Relaxed crystal structures

Li2IrAl (F-43m), relaxed in r2SCAN:
{"group": "F-43m", "cell": {"a": 5.942}, "sites": [["Li", "4a", 0, 0, 0], ["Li", "4c", 0.25, 0.25, 0.25], ["Ir", "4b", 0.5, 0.5, 0.5], ["Al", "4d", 0.75, 0.75, 0.75]]}

Li2IrAl (F-43m), relaxed in PBEsol:
{"group": "F-43m", "cell": {"a": 5.926}, "sites": [["Li", "4a", 0, 0, 0], ["Li", "4c", 0.25, 0.25, 0.25], ["Ir", "4b", 0.5, 0.5, 0.5], ["Al", "4d", 0.75, 0.75, 0.75]]}

LiIrAl2 (Fm-3m), relaxed in r2SCAN:
{"group": "Fm-3m", "cell": {"a": 6.002}, "sites": [["Li", "4a", 0, 0, 0], ["Ir", "4b", 0.5, 0.5, 0.5], ["Al", "8c", 0.25, 0.25, 0.25]]}

LiTiIrAl (F-43m), relaxed in r2SCAN:
{"group": "F-43m", "cell": {"a": 6.078}, "sites": [["Li", "4a", 0, 0, 0], ["Ti", "4c", 0.25, 0.25, 0.25], ["Ir", "4b", 0.5, 0.5, 0.5], ["Al", "4d", 0.75, 0.75, 0.75]]}

Ir2BeAl (Fm-3m), relaxed in r2SCAN:
{"group": "Fm-3m", "cell": {"a": 5.802}, "sites": [["Ir", "8c", 0.25, 0.25, 0.25], ["Be", "4a", 0, 0, 0], ["Al", "4b", 0.5, 0.5, 0.5]]}

Ir2BeSi (Fm-3m), relaxed in r2SCAN:
{"group": "Fm-3m", "cell": {"a": 5.74}, "sites": [["Ir", "8c", 0.25, 0.25, 0.25], ["Be", "4a", 0, 0, 0], ["Si", "4b", 0.5, 0.5, 0.5]]}
